Relaxed structures from a DFT study of Ni on Zn's site in ZnO (P63mc)

They can include metastable forms and reference structures, such as a clean host or a free molecule. Learned potentials proposed many of the starting structures, and made any amorphous part.

A periodic cell (NiO150Zn149, charge +1, net moment 3 μB), relaxed in DD-r2SCAN (23.1% exact exchange):
300
Lattice="16.1289 0 0 -8.0644 13.968 0 0 0 15.5288" pbc="T T T"
Zn 3.225 1.843 0.007
Zn -0.008 1.858 0.008
Zn 6.458 1.858 0.008
Zn -1.617 4.656 0.001
Zn 1.595 4.666 0.007
Zn 4.855 4.666 0.007
Zn 8.067 4.657 0.001
Zn -0.003 7.453 0.001
Zn 3.225 7.458 0.008
Zn 6.453 7.453 0.001
Zn -6.454 13.033 0.001
Zn -3.225 13.033 0.001
O 0.003 1.865 1.971
O 3.225 1.876 1.958
O 6.447 1.865 1.971
O 9.674 1.863 1.964
O 12.905 1.863 1.964
O 1.624 4.649 1.958
O 4.826 4.649 1.958
O -1.607 4.654 1.968
O 8.057 4.654 1.968
O 11.29 4.655 1.963
O -3.225 7.449 1.966
O 0.004 7.445 1.968
O 3.225 7.445 1.971
O 6.446 7.445 1.968
O 9.675 7.449 1.966
O -4.839 10.245 1.966
O -1.612 10.244 1.963
O 1.613 10.241 1.964
O 4.837 10.241 1.964
O 8.063 10.244 1.963
O -6.45 13.043 1.968
O -3.228 13.043 1.968
O -0.003 13.038 1.964
O 3.225 13.037 1.962
O 6.453 13.038 1.964
Zn 1.613 0.932 2.594
Zn 4.837 0.932 2.594
Zn 8.065 0.931 2.587
Zn 11.29 0.931 2.58
Zn 14.514 0.93 2.587
Zn 0.001 3.725 2.594
Zn 3.225 3.725 2.618
Zn 6.45 3.725 2.594
Zn 9.677 3.725 2.584
Zn 12.902 3.725 2.584
Zn -1.614 6.519 2.587
Zn 1.613 6.517 2.594
Zn 4.837 6.517 2.594
Zn 8.064 6.519 2.587
Zn 11.29 6.518 2.582
Zn -3.226 9.312 2.582
Zn -0.001 9.312 2.584
Zn 3.225 9.314 2.587
Zn 6.451 9.312 2.584
Zn 9.676 9.312 2.582
Zn -4.839 12.105 2.587
Zn -1.614 12.106 2.584
Zn 1.612 12.106 2.58
Zn 4.838 12.106 2.58
Zn 8.064 12.106 2.584
O 1.615 0.935 4.562
O 4.835 0.935 4.562
O 8.061 0.933 4.558
O 11.29 0.932 4.551
O 14.518 0.933 4.558
O 0.004 3.726 4.562
O 3.225 3.725 4.578
O 6.446 3.726 4.562
O 9.675 3.726 4.555
O 12.904 3.726 4.555
O -1.611 6.517 4.558
O 1.614 6.514 4.562
O 4.836 6.514 4.562
O 8.062 6.517 4.558
O 11.29 6.518 4.553
O -3.226 9.312 4.553
O 0 9.31 4.555
O 3.225 9.309 4.558
O 6.451 9.31 4.555
O 9.676 9.312 4.553
O -4.839 12.108 4.558
O -1.615 12.107 4.555
O 1.612 12.105 4.551
O 4.839 12.105 4.551
O 8.065 12.107 4.555
Zn -0.001 1.862 5.18
Zn 3.225 1.858 5.191
Zn 6.451 1.862 5.18
Zn 9.678 1.862 5.17
Zn 12.901 1.862 5.17
Zn -1.615 4.656 5.175
Zn 1.609 4.658 5.191
Zn 4.842 4.658 5.191
Zn 8.065 4.656 5.175
Zn 11.29 4.656 5.17
Zn -3.227 7.45 5.169
Zn -0.001 7.451 5.175
Zn 3.225 7.45 5.18
Zn 6.451 7.451 5.175
Zn 9.677 7.45 5.169
Zn -4.839 10.242 5.169
Zn -1.614 10.243 5.169
Zn 1.612 10.244 5.17
Zn 4.839 10.244 5.17
Zn 8.064 10.243 5.17
Zn -6.453 13.036 5.175
Zn -3.226 13.036 5.175
Zn 0 13.036 5.17
Zn 3.225 13.037 5.167
Zn 6.45 13.036 5.17
O 9.677 1.863 7.142
O 12.902 1.863 7.142
O -1.612 4.655 7.149
O 8.062 4.655 7.149
O 11.29 4.656 7.142
O -3.226 7.45 7.141
O 0.001 7.449 7.149
O 6.449 7.449 7.149
O 9.677 7.45 7.141
O -4.839 10.243 7.141
O -1.614 10.243 7.142
O 1.612 10.243 7.142
O 4.839 10.243 7.142
O 8.064 10.243 7.142
O -6.452 13.039 7.149
O -3.226 13.039 7.149
O -0.001 13.037 7.142
O 3.225 13.037 7.139
O 6.451 13.036 7.142
O 0.001 1.864 7.155
O 3.225 1.861 7.165
O 6.449 1.864 7.155
O 1.611 4.657 7.165
O 4.839 4.657 7.165
O 3.225 7.447 7.155
Zn 1.608 0.926 7.768
Zn 4.842 0.926 7.768
Zn 8.068 0.929 7.756
Zn 11.29 0.93 7.755
Zn 14.511 0.929 7.756
Zn -0.007 3.724 7.768
Zn 3.225 3.725 7.759
Zn 6.457 3.724 7.768
Zn 9.679 3.724 7.757
Zn 12.9 3.724 7.757
Zn -1.617 6.52 7.757
Zn 1.61 6.524 7.768
Zn 4.84 6.524 7.768
Zn 8.067 6.52 7.757
Zn 11.29 6.519 7.755
Zn -3.227 9.312 7.755
Zn -0.001 9.315 7.757
Zn 3.225 9.317 7.756
Zn 6.452 9.315 7.757
Zn 9.677 9.312 7.755
Zn -4.839 12.102 7.757
Zn -1.612 12.104 7.757
Zn 1.613 12.106 7.755
Zn 4.837 12.106 7.755
Zn 8.062 12.104 7.757
O 8.064 0.931 9.73
O 11.29 0.931 9.728
O 14.515 0.931 9.73
O 3.225 3.725 9.747
O 9.675 3.725 9.732
O 12.904 3.725 9.732
O -1.614 6.519 9.731
O 8.064 6.519 9.731
O 11.29 6.518 9.729
O -3.226 9.312 9.729
O 0 9.311 9.732
O 3.225 9.313 9.73
O 6.45 9.311 9.732
O 9.676 9.312 9.729
O -4.839 12.105 9.731
O -1.614 12.107 9.732
O 1.613 12.106 9.728
O 4.838 12.106 9.728
O 8.064 12.107 9.732
O 1.617 0.935 9.752
O 4.833 0.935 9.751
O 0.005 3.728 9.752
O 6.445 3.728 9.751
O 1.613 6.512 9.752
O 4.837 6.512 9.751
Zn -0.01 1.857 10.344
Zn 3.225 1.862 10.325
Zn 6.46 1.857 10.344
Zn 9.68 1.861 10.344
Zn 12.899 1.861 10.344
Zn -1.622 4.66 10.344
Zn 1.612 4.656 10.325
Zn 4.839 4.656 10.325
Zn 8.072 4.66 10.344
Zn 11.289 4.657 10.343
Zn -3.229 7.451 10.343
Zn -0.008 7.455 10.344
Zn 3.225 7.461 10.344
Zn 6.459 7.454 10.344
Zn 9.68 7.451 10.343
Zn -4.839 10.24 10.343
Zn -1.615 10.243 10.343
Zn 1.612 10.247 10.344
Zn 4.839 10.247 10.344
Zn 8.065 10.243 10.343
Zn -6.453 13.028 10.344
Zn -3.226 13.028 10.344
Zn 0.002 13.035 10.344
Zn 3.225 13.037 10.344
Zn 6.448 13.035 10.344
O 0.006 1.866 12.319
O 6.444 1.866 12.319
O 9.674 1.866 12.316
O 12.905 1.866 12.316
O -1.593 4.656 12.32
O 8.043 4.656 12.32
O 11.289 4.657 12.317
O -3.225 7.449 12.317
O 0.009 7.431 12.32
O 3.225 7.442 12.319
O 6.441 7.431 12.32
O 9.675 7.449 12.316
O -4.839 10.245 12.317
O -1.615 10.243 12.317
O 1.61 10.239 12.316
O 4.84 10.239 12.316
O 8.065 10.243 12.317
O -0.005 13.037 12.316
O 3.225 13.037 12.317
O 6.456 13.037 12.316
O -6.441 13.055 12.32
O -3.237 13.055 12.32
O 3.225 1.965 12.358
O 1.701 4.605 12.358
O 4.749 4.605 12.357
Zn 1.591 0.925 12.947
Zn 4.859 0.925 12.947
Zn 8.071 0.927 12.934
Zn 11.289 0.932 12.932
Zn 14.508 0.927 12.934
Zn -0.017 3.71 12.947
Ni 3.225 3.725 12.937
Zn 6.467 3.71 12.947
Zn 9.676 3.728 12.932
Zn 12.903 3.728 12.932
Zn -1.619 6.522 12.941
Zn 1.617 6.54 12.947
Zn 4.833 6.54 12.947
Zn 8.07 6.522 12.941
Zn 11.289 6.52 12.935
Zn -3.228 9.311 12.935
Zn -0.003 9.31 12.932
Zn 3.225 9.32 12.934
Zn 6.453 9.31 12.932
Zn 9.678 9.311 12.935
Zn -4.839 12.099 12.941
Zn -1.616 12.105 12.932
Zn 1.611 12.105 12.932
Zn 4.839 12.105 12.932
Zn 8.067 12.105 12.932
O 3.225 3.725 14.798
O 1.616 0.94 14.905
O 4.834 0.94 14.905
O 8.061 0.933 14.903
O 11.29 0.932 14.902
O 14.518 0.933 14.903
O 0.009 3.723 14.905
O 6.441 3.724 14.905
O 9.672 3.726 14.902
O 12.907 3.726 14.902
O -1.61 6.516 14.908
O 1.618 6.511 14.905
O 4.832 6.511 14.905
O 8.06 6.516 14.908
O 11.29 6.518 14.905
O -3.226 9.312 14.905
O 0.001 9.308 14.902
O 3.225 9.308 14.903
O 6.449 9.308 14.902
O 9.676 9.312 14.905
O -4.839 12.11 14.908
O -1.616 12.109 14.902
O 1.611 12.105 14.902
O 4.839 12.105 14.902
O 8.067 12.109 14.902
Zn 9.678 1.862 15.523
Zn 12.901 1.862 15.523
Zn 11.29 4.655 15.522
Zn -3.227 7.45 15.525
Zn 9.677 7.45 15.525
Zn -4.839 10.242 15.525
Zn -1.613 10.244 15.522
Zn 1.612 10.245 15.523
Zn 4.838 10.245 15.523
Zn 8.063 10.244 15.522
Zn 0 13.036 15.523
Zn 3.225 13.037 15.52
Zn 6.45 13.036 15.523

A periodic cell (NiO150Zn149, net moment 2 μB), relaxed in DD-r2SCAN (23.1% exact exchange):
300
Lattice="16.1289 0 0 -8.0644 13.968 0 0 0 15.5288" pbc="T T T"
Zn -0.015 1.891 -0.001
Zn 3.239 1.891 -0.001
Zn -4.848 10.234 0.003
Zn 8.073 10.234 0.003
O -6.452 13.032 1.924
O -0.001 1.864 1.968
O 3.226 1.864 1.968
O 6.45 1.86 1.966
O 9.677 1.859 1.967
O 12.904 1.86 1.966
O -1.614 4.656 1.968
O 1.612 4.658 1.966
O 4.839 4.656 1.968
O 8.063 4.652 1.967
O 11.29 4.652 1.967
O -3.227 7.447 1.968
O 6.452 7.447 1.968
O 9.677 7.442 1.969
O -0.001 7.45 1.967
O 3.226 7.45 1.967
O -4.841 10.234 1.973
O -1.615 10.242 1.967
O 1.612 10.243 1.967
O 4.839 10.242 1.967
O 8.065 10.234 1.973
O -3.229 13.035 1.966
O -0.002 13.035 1.967
O 3.227 13.035 1.967
O 6.454 13.035 1.966
Zn 1.612 0.921 2.57
Zn 4.837 0.928 2.583
Zn 8.063 0.929 2.583
Zn 11.29 0.929 2.583
Zn 14.517 0.928 2.583
Zn 0 3.727 2.585
Zn 3.224 3.727 2.585
Zn 6.45 3.722 2.584
Zn 9.677 3.721 2.584
Zn 12.903 3.722 2.584
Zn -1.613 6.519 2.585
Zn 1.612 6.52 2.583
Zn 4.838 6.519 2.585
Zn 8.063 6.514 2.585
Zn 11.291 6.514 2.585
Zn -3.226 9.31 2.587
Zn -0.001 9.313 2.584
Zn 3.225 9.313 2.584
Zn 6.45 9.31 2.587
Zn 9.677 9.304 2.589
Zn -4.85 12.103 2.567
Zn -1.617 12.105 2.583
Zn 1.612 12.106 2.583
Zn 4.841 12.105 2.583
Zn 8.074 12.103 2.567
O 1.612 0.927 4.543
O -4.843 12.105 4.543
O 8.067 12.105 4.543
O 4.837 0.93 4.555
O 8.063 0.93 4.555
O 11.29 0.93 4.555
O 14.517 0.93 4.555
O 0 3.724 4.556
O 3.225 3.724 4.556
O 6.45 3.723 4.555
O 9.677 3.723 4.555
O 12.903 3.723 4.555
O -1.613 6.518 4.556
O 1.612 6.519 4.554
O 4.838 6.518 4.556
O 8.063 6.516 4.556
O 11.29 6.516 4.556
O -3.226 9.311 4.558
O -0.001 9.313 4.555
O 3.225 9.313 4.555
O 6.451 9.311 4.558
O 9.677 9.309 4.559
O -1.615 12.105 4.555
O 1.612 12.106 4.555
O 4.839 12.105 4.555
Zn 0.002 1.86 5.168
Zn 3.222 1.86 5.168
Zn 6.45 1.86 5.171
Zn 9.677 1.86 5.171
Zn 12.904 1.86 5.171
Zn -1.614 4.655 5.171
Zn 1.612 4.657 5.171
Zn 4.838 4.655 5.171
Zn 8.064 4.653 5.172
Zn 11.29 4.653 5.172
Zn -3.227 7.449 5.173
Zn 6.451 7.449 5.173
Zn 9.677 7.447 5.174
Zn -0.001 7.45 5.172
Zn 3.225 7.45 5.172
Zn -4.84 10.246 5.169
Zn -1.614 10.243 5.172
Zn 1.612 10.244 5.172
Zn 4.838 10.243 5.172
Zn 8.064 10.246 5.169
Zn -6.452 13.035 5.17
Zn -3.231 13.034 5.167
Zn -0.002 13.036 5.172
Zn 3.226 13.036 5.172
Zn 6.456 13.034 5.167
O 0.001 1.862 7.141
O 3.223 1.862 7.141
O 6.45 1.861 7.143
O 9.677 1.861 7.143
O 12.903 1.861 7.143
O -1.614 4.656 7.142
O 1.612 4.658 7.142
O 4.839 4.656 7.142
O 8.064 4.655 7.143
O 11.289 4.655 7.143
O -3.227 7.45 7.144
O 6.452 7.45 7.144
O 9.677 7.449 7.145
O -0.001 7.451 7.143
O 3.225 7.451 7.143
O -4.84 10.246 7.142
O -1.614 10.244 7.144
O 1.612 10.244 7.143
O 4.838 10.244 7.144
O 8.064 10.246 7.142
O -6.452 13.037 7.141
O -3.229 13.035 7.14
O -0.002 13.036 7.143
O 3.226 13.036 7.143
O 6.454 13.035 7.14
Zn 1.612 0.93 7.762
Zn 4.837 0.929 7.757
Zn 8.063 0.931 7.76
Zn 11.29 0.931 7.76
Zn 14.516 0.929 7.757
Zn -0.001 3.725 7.756
Zn 3.225 3.725 7.756
Zn 6.451 3.724 7.759
Zn 9.677 3.723 7.76
Zn 12.903 3.724 7.759
Zn -1.614 6.519 7.759
Zn 1.612 6.52 7.759
Zn 4.838 6.519 7.759
Zn 8.064 6.517 7.76
Zn 11.29 6.517 7.76
Zn -3.228 9.313 7.759
Zn -0.001 9.313 7.76
Zn 3.225 9.313 7.76
Zn 6.452 9.313 7.759
Zn 9.677 9.312 7.758
Zn -4.841 12.106 7.763
Zn -1.616 12.106 7.76
Zn 1.612 12.106 7.76
Zn 4.84 12.106 7.76
Zn 8.066 12.106 7.763
O 1.612 0.932 9.735
O 4.838 0.93 9.729
O 8.063 0.931 9.731
O 11.29 0.931 9.731
O 14.515 0.93 9.729
O -0.001 3.728 9.727
O 3.225 3.728 9.727
O 6.451 3.724 9.731
O 9.677 3.724 9.731
O 12.903 3.724 9.731
O -1.614 6.521 9.73
O 1.612 6.521 9.731
O 4.839 6.521 9.73
O 8.064 6.517 9.731
O 11.29 6.517 9.731
O -3.228 9.314 9.731
O -0.001 9.314 9.731
O 3.226 9.314 9.731
O 6.453 9.314 9.731
O 9.677 9.312 9.73
O -4.843 12.108 9.736
O -1.616 12.107 9.732
O 1.612 12.107 9.731
O 4.841 12.107 9.732
O 8.068 12.108 9.736
Zn -0.004 1.867 10.341
Zn 3.228 1.867 10.341
Zn 6.45 1.862 10.347
Zn 9.677 1.861 10.348
Zn 12.903 1.862 10.347
Zn -1.615 4.658 10.346
Zn 1.612 4.659 10.345
Zn 4.839 4.658 10.346
Zn 8.064 4.655 10.348
Zn 11.29 4.655 10.348
Zn 9.677 7.449 10.347
Zn -3.228 7.451 10.347
Zn -0.001 7.451 10.347
Zn 3.226 7.451 10.347
Zn 6.452 7.451 10.347
Zn -4.841 10.244 10.349
Zn -1.615 10.244 10.348
Zn 1.612 10.244 10.348
Zn 4.84 10.244 10.348
Zn 8.065 10.244 10.349
Zn -0.002 13.036 10.348
Zn 3.226 13.036 10.348
Zn -6.452 13.04 10.362
Zn -3.229 13.037 10.352
Zn 6.453 13.037 10.352
O -0.008 1.873 12.312
O 3.232 1.873 12.312
O 6.45 1.861 12.319
O 9.677 1.86 12.319
O 12.903 1.861 12.319
O -1.617 4.661 12.317
O 1.612 4.661 12.317
O 4.842 4.661 12.317
O 8.064 4.654 12.319
O 11.289 4.654 12.319
O 9.677 7.447 12.318
O -3.229 7.452 12.318
O -0.002 7.452 12.319
O 3.226 7.452 12.319
O 6.454 7.452 12.318
O -4.842 10.244 12.32
O -1.616 10.244 12.32
O 1.612 10.244 12.319
O 4.84 10.244 12.32
O 8.067 10.244 12.32
O -6.452 13.049 12.339
O -3.232 13.036 12.324
O -0.002 13.036 12.319
O 3.227 13.036 12.319
O 6.457 13.036 12.324
Zn 4.836 0.932 12.936
Zn 8.063 0.93 12.936
Zn 11.29 0.93 12.936
Zn 14.517 0.932 12.936
Zn 1.612 0.959 12.922
Zn -0.003 3.734 12.934
Zn 3.227 3.734 12.934
Zn 6.45 3.724 12.935
Zn 9.677 3.723 12.936
Zn 12.903 3.724 12.935
Zn -1.615 6.522 12.935
Zn 1.612 6.523 12.935
Zn 4.84 6.522 12.935
Zn 8.064 6.517 12.936
Zn 11.29 6.517 12.936
Zn -3.229 9.313 12.938
Zn -0.002 9.315 12.936
Zn 3.226 9.315 12.936
Zn 6.453 9.313 12.938
Zn 9.677 9.308 12.938
Zn -4.841 12.101 12.947
Zn -1.616 12.106 12.937
Zn 1.612 12.107 12.936
Zn 4.84 12.106 12.937
Zn 8.065 12.101 12.947
O 4.832 0.929 14.908
O 8.062 0.929 14.907
O 11.291 0.929 14.907
O 14.521 0.929 14.908
O 1.612 1.01 14.893
O -0.007 3.747 14.904
O 3.231 3.747 14.904
O 6.45 3.721 14.907
O 9.677 3.72 14.907
O 12.904 3.721 14.907
O -1.616 6.526 14.906
O 1.612 6.527 14.906
O 4.841 6.526 14.906
O 8.062 6.512 14.907
O 11.291 6.512 14.907
O -3.229 9.312 14.908
O -0.002 9.317 14.907
O 3.227 9.317 14.907
O 6.454 9.312 14.908
O 9.677 9.297 14.907
O -4.856 12.09 14.922
O -1.621 12.107 14.908
O 1.612 12.108 14.908
O 4.845 12.107 14.908
O 8.081 12.09 14.922
Zn 6.449 1.858 15.524
Zn 9.677 1.858 15.524
Zn 12.904 1.858 15.524
Zn -1.621 4.666 15.526
Zn 1.612 4.665 15.523
Zn 4.846 4.666 15.526
Zn 8.064 4.651 15.524
Zn 11.29 4.651 15.524
Zn 9.677 7.438 15.526
Zn -3.23 7.451 15.526
Zn -0.002 7.454 15.524
Zn 3.227 7.454 15.524
Zn 6.455 7.451 15.526
Zn -1.618 10.244 15.525
Zn 1.612 10.245 15.524
Zn 4.842 10.244 15.525
Zn -3.239 13.031 15.524
Zn -0.004 13.034 15.524
Zn 3.229 13.034 15.524
Zn 6.463 13.031 15.524
Ni -6.452 13.089 15.48

A periodic cell (NiO150Zn149, charge +1, net moment 3 μB), relaxed in r2SCAN:
300
Lattice="16.1778 0 0 -8.0889 14.0103 0 0 0 15.6339" pbc="T T T"
Zn -0.008 1.864 0.01
Zn 3.235 1.853 0.009
Zn 6.477 1.864 0.01
Zn -1.622 4.671 0.004
Zn 1.604 4.678 0.009
Zn 4.866 4.678 0.009
Zn 8.091 4.671 0.004
Zn -3.237 7.473 0
Zn -0.003 7.475 0.004
Zn 3.235 7.48 0.01
Zn 6.472 7.475 0.004
Zn 9.707 7.473 0
Zn -4.854 10.273 0
Zn -6.473 13.073 0.004
Zn -3.235 13.073 0.004
O 0.003 1.87 1.981
O 3.235 1.881 1.968
O 6.467 1.87 1.981
O 9.704 1.869 1.974
O 12.944 1.869 1.974
O -1.612 4.669 1.978
O 1.628 4.664 1.968
O 4.841 4.664 1.968
O 8.082 4.669 1.978
O 11.324 4.669 1.973
O -3.234 7.471 1.976
O 0.004 7.468 1.978
O 3.235 7.468 1.981
O 6.466 7.468 1.978
O 9.704 7.471 1.976
O -4.854 10.276 1.976
O -1.617 10.275 1.973
O 1.617 10.272 1.974
O 4.852 10.272 1.974
O 8.087 10.275 1.973
O -6.47 13.083 1.978
O -3.238 13.082 1.978
O -0.003 13.078 1.974
O 3.235 13.076 1.972
O 6.472 13.078 1.974
Zn 1.618 0.935 2.614
Zn 4.852 0.935 2.614
Zn 8.089 0.933 2.608
Zn 11.324 0.934 2.601
Zn 14.558 0.933 2.608
Zn 0 3.736 2.614
Zn 3.235 3.736 2.637
Zn 6.469 3.736 2.614
Zn 9.706 3.736 2.605
Zn 12.941 3.736 2.605
Zn -1.619 6.539 2.608
Zn 1.618 6.537 2.614
Zn 4.852 6.537 2.614
Zn 8.089 6.539 2.608
Zn 11.324 6.538 2.603
Zn -3.236 9.341 2.603
Zn -0.001 9.34 2.605
Zn 3.235 9.342 2.608
Zn 6.471 9.34 2.605
Zn 9.705 9.341 2.603
Zn -4.854 12.142 2.608
Zn -1.619 12.142 2.605
Zn 1.617 12.142 2.601
Zn 4.853 12.142 2.601
Zn 8.088 12.142 2.605
O 1.62 0.938 4.589
O 4.85 0.938 4.589
O 8.085 0.936 4.585
O 11.324 0.935 4.579
O 14.562 0.936 4.585
O 0.004 3.737 4.589
O 3.235 3.736 4.604
O 6.466 3.737 4.589
O 9.704 3.737 4.582
O 12.943 3.737 4.582
O -1.616 6.537 4.585
O 1.619 6.534 4.589
O 4.851 6.534 4.589
O 8.086 6.537 4.585
O 11.324 6.538 4.581
O -3.236 9.341 4.581
O 0 9.338 4.582
O 3.235 9.337 4.585
O 6.47 9.338 4.582
O 9.706 9.341 4.581
O -4.854 12.145 4.585
O -1.62 12.144 4.582
O 1.617 12.142 4.579
O 4.853 12.142 4.579
O 8.09 12.144 4.582
Zn -0.001 1.868 5.218
Zn 3.235 1.864 5.228
Zn 6.471 1.868 5.218
Zn 9.707 1.868 5.208
Zn 12.94 1.868 5.208
Zn -1.619 4.67 5.213
Zn 1.614 4.672 5.228
Zn 4.856 4.672 5.228
Zn 8.089 4.67 5.213
Zn 11.324 4.67 5.208
Zn -3.237 7.473 5.207
Zn -0.001 7.473 5.213
Zn 3.235 7.473 5.218
Zn 6.471 7.473 5.213
Zn 9.707 7.473 5.207
Zn -4.854 10.273 5.207
Zn -1.619 10.274 5.208
Zn 1.617 10.275 5.208
Zn 4.853 10.275 5.208
Zn 8.088 10.274 5.208
Zn -6.472 13.076 5.213
Zn -3.236 13.076 5.213
Zn 0 13.075 5.208
Zn 3.235 13.076 5.205
Zn 6.47 13.075 5.208
O 0.002 1.869 7.2
O 3.235 1.867 7.208
O 6.468 1.869 7.2
O 9.706 1.869 7.187
O 12.941 1.869 7.187
O -1.617 4.669 7.194
O 1.616 4.671 7.208
O 4.854 4.671 7.208
O 8.086 4.669 7.194
O 11.324 4.67 7.187
O -3.236 7.472 7.186
O 0.001 7.471 7.194
O 3.235 7.47 7.2
O 6.468 7.471 7.194
O 9.706 7.472 7.186
O -4.854 10.275 7.186
O -1.619 10.274 7.187
O 1.617 10.274 7.187
O 4.853 10.274 7.187
O 8.088 10.274 7.187
O -6.472 13.079 7.194
O -3.236 13.079 7.194
O -0.001 13.076 7.187
O 3.235 13.076 7.184
O 6.471 13.076 7.187
Zn 1.614 0.93 7.823
Zn 4.856 0.93 7.823
Zn 8.093 0.932 7.811
Zn 11.324 0.933 7.811
Zn 14.555 0.932 7.811
Zn -0.006 3.736 7.823
Zn 3.235 3.736 7.814
Zn 6.476 3.736 7.823
Zn 9.709 3.735 7.813
Zn 12.939 3.735 7.813
Zn -1.621 6.54 7.813
Zn 1.615 6.543 7.823
Zn 4.855 6.543 7.823
Zn 8.091 6.54 7.813
Zn 11.324 6.539 7.811
Zn -3.237 9.34 7.811
Zn -0.001 9.343 7.813
Zn 3.235 9.345 7.811
Zn 6.471 9.343 7.813
Zn 9.706 9.34 7.811
Zn -4.854 12.139 7.813
Zn -1.617 12.14 7.813
Zn 1.618 12.143 7.811
Zn 4.851 12.143 7.811
Zn 8.086 12.14 7.813
O 1.623 0.938 9.814
O 4.847 0.938 9.814
O 8.089 0.934 9.793
O 11.324 0.934 9.791
O 14.559 0.934 9.793
O 0.005 3.739 9.814
O 3.235 3.736 9.808
O 6.464 3.739 9.814
O 9.705 3.736 9.794
O 12.943 3.736 9.794
O -1.619 6.538 9.794
O 1.618 6.532 9.814
O 4.852 6.532 9.814
O 8.088 6.538 9.794
O 11.324 6.538 9.791
O -3.236 9.341 9.791
O 0 9.339 9.795
O 3.235 9.341 9.793
O 6.47 9.339 9.794
O 9.706 9.341 9.791
O -4.854 12.142 9.794
O -1.619 12.143 9.794
O 1.618 12.143 9.791
O 4.852 12.143 9.791
O 8.089 12.143 9.795
Zn -0.01 1.863 10.418
Zn 3.235 1.868 10.404
Zn 6.48 1.863 10.418
Zn 9.709 1.867 10.417
Zn 12.938 1.867 10.417
Zn -1.626 4.674 10.417
Zn 1.617 4.67 10.404
Zn 4.853 4.67 10.404
Zn 8.096 4.674 10.417
Zn 11.324 4.671 10.416
Zn -3.239 7.474 10.416
Zn -0.008 7.477 10.417
Zn 3.235 7.483 10.418
Zn 6.478 7.477 10.417
Zn 9.709 7.474 10.416
Zn -4.854 10.271 10.416
Zn -1.619 10.274 10.416
Zn 1.617 10.278 10.417
Zn 4.853 10.278 10.417
Zn 8.089 10.274 10.416
Zn -6.472 13.068 10.417
Zn -3.236 13.068 10.417
Zn 0.002 13.074 10.417
Zn 3.235 13.076 10.418
Zn 6.468 13.074 10.417
O 0.006 1.872 12.4
O 6.463 1.872 12.4
O 9.703 1.872 12.397
O 12.944 1.872 12.397
O 3.235 1.953 12.434
O 1.691 4.627 12.434
O 4.779 4.627 12.434
O -1.598 4.67 12.4
O 8.068 4.67 12.4
O 11.324 4.671 12.397
O -3.234 7.471 12.397
O 0.009 7.455 12.401
O 3.235 7.464 12.4
O 6.461 7.455 12.4
O 9.704 7.471 12.397
O -4.854 10.276 12.397
O -1.619 10.274 12.397
O 1.615 10.27 12.397
O 4.854 10.27 12.397
O 8.089 10.274 12.397
O -6.462 13.094 12.401
O -3.246 13.094 12.401
O -0.005 13.077 12.397
O 3.235 13.076 12.397
O 6.475 13.077 12.397
Zn 1.599 0.928 13.037
Zn 4.871 0.928 13.037
Zn 8.094 0.931 13.025
Zn 11.324 0.935 13.023
Zn 14.553 0.931 13.025
Zn -0.015 3.723 13.037
Ni 3.235 3.736 13.025
Zn 6.484 3.723 13.037
Zn 9.705 3.739 13.023
Zn 12.942 3.739 13.023
Zn -1.624 6.542 13.031
Zn 8.094 6.542 13.031
Zn 11.324 6.54 13.026
Zn 1.621 6.557 13.037
Zn 4.849 6.556 13.037
Zn -3.238 9.339 13.026
Zn -0.002 9.338 13.023
Zn 3.235 9.347 13.025
Zn 6.472 9.338 13.023
Zn 9.708 9.339 13.026
Zn -4.854 12.135 13.031
Zn -1.621 12.142 13.023
Zn 1.616 12.142 13.023
Zn 4.854 12.142 13.023
Zn 8.091 12.142 13.023
O 3.235 3.736 14.91
O 1.621 0.943 15.004
O 4.849 0.943 15.004
O 8.085 0.936 15.001
O 11.324 0.935 15
O 14.562 0.936 15.001
O 0.009 3.735 15.004
O 6.461 3.735 15.004
O 9.702 3.737 15
O 12.946 3.737 15
O -1.615 6.536 15.006
O 1.623 6.531 15.004
O 4.847 6.531 15.004
O 8.084 6.536 15.006
O 11.324 6.538 15.003
O -3.236 9.341 15.003
O 0.001 9.336 15
O 3.235 9.337 15.001
O 6.469 9.336 15
O 9.706 9.341 15.003
O -4.854 12.147 15.006
O -1.621 12.146 15
O 1.616 12.142 15
O 4.854 12.142 15
O 8.091 12.146 15
Zn 9.707 1.868 15.632
Zn 12.94 1.868 15.632
Zn 11.324 4.669 15.63
Zn -1.618 10.275 15.63
Zn 1.617 10.276 15.632
Zn 4.853 10.276 15.632
Zn 8.087 10.275 15.63
Zn 0 13.075 15.632
Zn 3.235 13.076 15.629
Zn 6.469 13.075 15.632
